Relaxed point defects in SbAsS3 (Pnma)

Each is one defect in a periodic cell, named by the atoms that it adds and removes. Nearby atoms may have rearranged, and its site needn't be the most stable one. Unless it was free, the lattice is the bulk crystal's, which may come from another functional.

S in place of one As atom (As11S37Sb12, charge +1), loosely relaxed in r2SCAN+rVV10:
60
Lattice="0 -11.1304 0 -11.2779 0 0 0 0 -11.2988" pbc="T T T"
Sb -9.344 -10.242 -11.035
Sb -9.297 -6.526 -10.946
Sb -9.294 -2.82 -10.949
S -4.29 -10.215 -10.63
S -4.322 -6.504 -10.613
S -4.313 -2.802 -10.609
As -6.168 -8.362 -9.871
As -6.088 -4.646 -9.868
S -10.583 -0.959 -9.851
S -10.574 -8.394 -9.847
S -10.582 -4.671 -9.786
As -6.182 -0.929 -9.85
S -7.691 -10.225 -9.067
S -7.643 -6.513 -9.033
S -7.649 -2.793 -9.028
S -2.06 -2.766 -7.852
S -2.143 -10.197 -7.834
S -2.061 -6.509 -7.845
As -0.678 -8.332 -7.075
S -4.935 -4.634 -7.092
As -0.349 -4.647 -7.098
As -0.681 -0.959 -7.076
S -4.907 -8.355 -6.998
S -4.902 -0.95 -6.969
S -9.997 -6.465 -6.371
S -10.023 -2.803 -6.369
S -9.845 -10.196 -6.292
Sb -3.686 -6.455 -5.891
Sb -3.647 -2.826 -5.869
Sb -3.601 -10.22 -5.758
Sb -7.391 -8.299 -5.585
Sb -7.395 -0.887 -5.539
Sb -7.723 -4.594 -5.376
S -1.425 -8.308 -4.968
S -1.446 -0.962 -4.97
S -1.23 -4.629 -4.908
S -10.243 -10.177 -4.318
S -6.284 -10.139 -4.303
As -10.873 -6.494 -4.271
As -10.918 -2.831 -4.276
S -6.456 -6.462 -4.209
S -6.475 -2.73 -4.173
S -9.178 -8.482 -3.547
S -9.176 -0.7 -3.537
S -9.345 -4.633 -3.445
S -3.63 -8.371 -2.218
S -3.656 -4.654 -2.218
S -3.637 -0.921 -2.224
S -0.686 -10.188 -1.51
S -0.715 -6.475 -1.466
S -0.724 -2.79 -1.471
As -5.085 -10.206 -1.422
As -5.165 -6.495 -1.404
As -5.175 -2.792 -1.389
S -6.97 -4.646 -0.663
S -7.02 -8.342 -0.647
S -7.013 -0.96 -0.637
Sb -1.924 -8.353 -0.312
Sb -1.989 -4.632 -0.31
Sb -1.928 -0.9 -0.326

Sb in place of one S atom (As12S35Sb13, charge -1), loosely relaxed in r2SCAN+rVV10:
60
Lattice="0 -11.1304 0 -11.2779 0 0 0 0 -11.2988" pbc="T T T"
Sb -9.331 -10.233 -10.975
Sb -9.31 -6.515 -11.036
Sb -9.304 -2.81 -11.049
S -4.15 -6.408 -10.751
S -4.156 -2.859 -10.747
S -4.253 -10.2 -10.612
S -10.629 -8.32 -9.882
S -10.535 -4.659 -9.883
As -6.104 -4.641 -9.949
S -10.623 -1.007 -9.888
As -6.123 -8.305 -9.785
As -6.142 -0.978 -9.789
S -7.631 -6.464 -9.091
S -7.633 -2.815 -9.091
Sb -7.704 -10.197 -8.699
S -2.055 -10.212 -7.817
S -2.042 -6.508 -7.843
S -2.043 -2.777 -7.843
As -0.527 -8.355 -7.052
S -4.903 -4.659 -7.069
As -0.516 -4.649 -7.083
As -0.534 -0.948 -7.058
S -4.907 -8.378 -7.009
S -4.912 -0.953 -7.005
S -9.959 -6.497 -6.355
S -9.956 -2.774 -6.355
S -9.954 -10.195 -6.267
Sb -3.668 -6.502 -5.876
Sb -3.668 -2.823 -5.87
Sb -3.66 -10.23 -5.846
Sb -7.645 -8.322 -5.389
Sb -7.628 -4.608 -5.403
Sb -7.636 -0.896 -5.393
S -1.335 -4.636 -4.983
S -1.344 -8.332 -4.944
S -1.34 -0.939 -4.946
As -10.783 -10.191 -4.152
S -6.415 -10.173 -4.216
As -10.776 -6.485 -4.232
S -6.387 -6.45 -4.24
As -10.771 -2.761 -4.232
S -6.385 -2.762 -4.237
S -9.256 -4.627 -3.452
S -9.279 -8.332 -3.419
S -9.276 -0.918 -3.424
S -3.607 -4.619 -2.392
S -3.638 -8.368 -2.262
S -3.633 -0.899 -2.27
S -0.755 -10.172 -1.454
As -5.09 -6.529 -1.474
S -0.706 -6.498 -1.521
As -5.085 -2.755 -1.478
S -0.704 -2.724 -1.521
As -5.155 -10.197 -1.362
S -6.975 -4.635 -0.708
S -6.931 -8.344 -0.612
S -6.961 -0.915 -0.609
Sb -2.04 -4.61 -0.412
Sb -1.975 -8.301 -0.308
Sb -1.978 -0.914 -0.323

Sb in place of one As atom (As11S36Sb13, charge +2), relaxed in r2SCAN+rVV10:
60
Lattice="0 -11.1304 0 -11.2779 0 0 0 0 -11.2988" pbc="T T T"
Sb -9.224 -10.234 -10.987
Sb -9.395 -6.523 -10.994
Sb -9.369 -2.828 -10.97
S -4.378 -10.218 -10.676
S -4.083 -6.618 -10.71
S -4.107 -2.657 -10.707
S -10.545 -8.401 -9.852
As -6.083 -8.401 -9.914
As -6.03 -0.891 -9.944
S -10.651 -4.679 -9.83
As -6.283 -4.666 -9.775
S -10.524 -0.934 -9.842
S -7.563 -10.198 -9.067
S -7.673 -6.446 -9.075
S -7.656 -2.894 -9.061
S -2.051 -10.197 -7.817
S -2.047 -6.524 -7.701
S -2.03 -2.736 -7.734
As -0.539 -8.387 -7.062
S -4.969 -0.95 -7.062
As -0.524 -0.936 -7.064
S -4.965 -8.335 -7.048
As -0.48 -4.671 -7.008
S -4.911 -4.639 -7.001
S -9.89 -10.19 -6.356
S -9.951 -6.466 -6.285
S -9.948 -2.8 -6.287
Sb -3.769 -10.212 -5.888
Sb -3.787 -6.508 -5.809
Sb -3.755 -2.758 -5.841
Sb -7.637 -8.326 -5.392
Sb -7.63 -4.606 -5.376
Sb -7.664 -0.891 -5.37
S -1.301 -8.41 -4.881
S -1.283 -4.621 -4.873
S -1.298 -0.868 -4.883
S -6.357 -10.168 -4.255
S -6.408 -6.474 -4.182
As -10.765 -6.425 -4.176
As -10.803 -2.867 -4.193
S -6.416 -2.749 -4.185
Sb -10.853 -10.196 -4.111
S -9.245 -8.348 -3.363
S -9.256 -4.635 -3.394
S -9.237 -0.874 -3.342
S -3.685 -8.429 -2.378
S -3.693 -0.871 -2.399
S -3.614 -4.634 -2.245
S -0.588 -10.187 -1.74
As -5.249 -10.198 -1.514
As -5.105 -6.461 -1.439
S -0.749 -6.457 -1.431
As -5.113 -2.812 -1.448
S -0.733 -2.796 -1.447
S -6.965 -8.323 -0.685
S -6.849 -4.649 -0.659
S -6.97 -0.968 -0.685
Sb -2.08 -8.316 -0.483
Sb -2.072 -0.928 -0.522
Sb -2.023 -4.611 -0.237

Sb in place of one As atom (As11S36Sb13, charge +1, atomic moments summing to 0.7 μB), loosely relaxed in r2SCAN+rVV10:
60
Lattice="0 -11.1304 0 -11.2779 0 0 0 0 -11.2988" pbc="T T T"
Sb -9.271 -10.242 -10.995
Sb -9.383 -6.532 -11.023
Sb -9.355 -2.831 -11.003
S -4.217 -6.54 -10.656
S -4.244 -2.743 -10.651
S -4.352 -10.226 -10.633
As -6.142 -8.369 -9.893
S -10.625 -4.684 -9.854
As -6.085 -0.924 -9.919
S -10.549 -8.388 -9.843
As -6.245 -4.664 -9.838
S -10.521 -0.964 -9.831
S -7.615 -10.198 -9.076
S -7.685 -6.466 -9.092
S -7.668 -2.883 -9.082
S -2.023 -10.197 -7.848
S -2.031 -6.475 -7.823
S -2.022 -2.784 -7.836
S -4.924 -8.351 -7.077
As -0.514 -8.374 -7.061
As -0.523 -4.662 -7.058
S -4.931 -4.641 -7.081
As -0.512 -0.95 -7.065
S -4.927 -0.94 -7.084
S -9.935 -10.189 -6.359
S -9.945 -6.488 -6.306
S -9.941 -2.769 -6.31
Sb -3.69 -10.213 -5.914
Sb -3.716 -6.497 -5.905
Sb -3.7 -2.777 -5.914
Sb -7.627 -8.314 -5.38
Sb -7.588 -4.605 -5.417
Sb -7.642 -0.893 -5.363
S -1.364 -8.333 -4.945
S -1.308 -4.621 -4.93
S -1.365 -0.934 -4.945
S -6.363 -10.161 -4.228
As -10.74 -6.43 -4.203
S -6.363 -6.447 -4.223
As -10.764 -2.844 -4.215
S -6.361 -2.759 -4.228
Sb -10.864 -10.195 -4.086
S -9.208 -8.269 -3.368
S -9.241 -4.622 -3.43
S -9.206 -0.958 -3.353
S -3.634 -8.414 -2.259
S -3.636 -0.894 -2.276
S -3.623 -4.632 -2.226
As -5.157 -10.2 -1.471
S -0.68 -10.185 -1.454
As -5.139 -6.463 -1.413
S -0.764 -6.485 -1.418
As -5.141 -2.81 -1.426
S -0.747 -2.766 -1.43
S -6.985 -8.337 -0.68
S -6.934 -4.653 -0.694
S -6.996 -0.958 -0.674
Sb -2.048 -8.324 -0.307
Sb -2.038 -0.916 -0.336
Sb -2.008 -4.614 -0.249

As in place of one S atom (As13S35Sb12, charge -1), loosely relaxed in r2SCAN+rVV10:
60
Lattice="0 -11.1304 0 -11.2779 0 0 0 0 -11.2988" pbc="T T T"
Sb -9.31 -6.515 -11.004
Sb -9.31 -2.808 -11.011
Sb -9.278 -10.226 -10.941
S -4.191 -6.429 -10.711
S -4.195 -2.842 -10.708
S -4.267 -10.199 -10.616
S -10.608 -8.338 -9.861
S -10.543 -4.661 -9.855
As -6.094 -4.641 -9.931
S -10.6 -0.981 -9.862
As -6.189 -8.389 -9.782
As -6.199 -0.897 -9.783
S -7.643 -6.494 -9.069
S -7.644 -2.783 -9.071
As -7.685 -10.203 -8.855
S -2.036 -6.505 -7.851
S -2.042 -10.211 -7.829
S -2.037 -2.78 -7.848
As -0.519 -8.356 -7.063
S -4.899 -4.66 -7.068
As -0.515 -4.649 -7.079
As -0.523 -0.944 -7.066
S -4.902 -8.378 -7.033
S -4.906 -0.948 -7.026
S -9.956 -6.493 -6.352
S -9.956 -2.777 -6.351
S -9.947 -10.197 -6.312
Sb -3.659 -10.225 -5.866
Sb -3.66 -6.508 -5.89
Sb -3.661 -2.815 -5.884
Sb -7.626 -8.32 -5.412
Sb -7.626 -4.608 -5.407
Sb -7.623 -0.899 -5.415
S -1.334 -8.339 -4.952
S -1.339 -4.636 -4.978
S -1.333 -0.931 -4.952
As -10.77 -10.191 -4.2
S -6.402 -10.175 -4.231
As -10.769 -6.487 -4.232
S -6.381 -6.456 -4.248
As -10.765 -2.759 -4.232
S -6.38 -2.757 -4.244
S -9.251 -4.627 -3.455
S -9.259 -8.331 -3.448
S -9.257 -0.921 -3.448
S -3.618 -4.622 -2.347
S -3.635 -0.914 -2.254
S -3.639 -8.351 -2.249
S -0.748 -10.175 -1.474
S -0.714 -6.488 -1.49
S -0.712 -2.734 -1.489
As -5.158 -10.2 -1.368
As -5.11 -6.524 -1.446
As -5.105 -2.752 -1.448
S -6.982 -4.635 -0.684
S -6.956 -8.354 -0.627
S -6.973 -0.911 -0.624
Sb -2.05 -4.61 -0.369
Sb -1.967 -8.315 -0.315
Sb -1.968 -0.902 -0.322

One S vacancy (As12S35Sb12, charge -1, atomic moments summing to 0.6 μB), loosely relaxed in r2SCAN+rVV10:
59
Lattice="0 -11.1324 0 -11.2783 0 0 0 0 -11.3016" pbc="T T T"
Sb -9.44 -6.474 -11.114
Sb -9.525 -2.767 -10.865
Sb -8.999 -10.113 -10.716
S -4.237 -2.952 -10.663
S -3.962 -10.229 -10.641
S -4.369 -6.598 -10.645
As -5.862 -4.886 -10.044
S -10.617 -8.317 -9.917
S -10.599 -4.707 -9.775
As -6.55 -0.942 -9.8
As -6.845 -8.623 -9.722
S -10.838 -1.061 -9.717
S -7.72 -6.609 -9.109
S -7.746 -2.676 -9.024
S -2.023 -10.125 -7.883
S -1.997 -6.511 -7.854
S -2.036 -2.549 -7.875
As -0.488 -0.972 -7.166
S -4.915 -8.277 -7.129
As -0.572 -8.349 -7.103
S -4.8 -4.556 -7.112
S -4.986 -0.862 -7.106
As -0.419 -4.696 -6.985
S -9.974 -6.343 -6.369
S -9.974 -2.742 -6.361
S -9.842 -10.117 -6.324
Sb -3.731 -10.134 -5.982
Sb -3.64 -6.449 -5.906
Sb -3.635 -2.68 -5.946
Sb -7.612 -8.216 -5.379
Sb -7.562 -4.498 -5.389
Sb -7.628 -0.82 -5.384
S -1.326 -8.336 -4.98
S -1.408 -4.545 -4.981
S -1.239 -0.804 -4.909
As -10.862 -10.251 -4.329
S -6.255 -6.328 -4.292
S -6.432 -10.071 -4.195
As -10.67 -6.431 -4.174
As -10.768 -2.711 -4.219
S -6.338 -2.658 -4.215
S -9.211 -4.544 -3.457
S -9.278 -0.936 -3.451
S -9.189 -8.062 -3.439
S -3.566 -4.991 -2.353
S -3.468 -8.401 -2.237
S -3.572 -0.891 -2.218
As -4.979 -6.604 -1.561
S -0.537 -6.542 -1.46
S -0.804 -2.878 -1.486
As -4.833 -10.269 -1.372
S -0.666 -10.305 -1.38
As -5.289 -2.777 -1.346
S -6.88 -4.677 -0.731
S -6.873 -1.119 -0.729
S -7.347 -8.555 -0.603
Sb -2.009 -4.736 -0.361
Sb -1.802 -8.452 -0.237
Sb -1.987 -0.968 -0.172
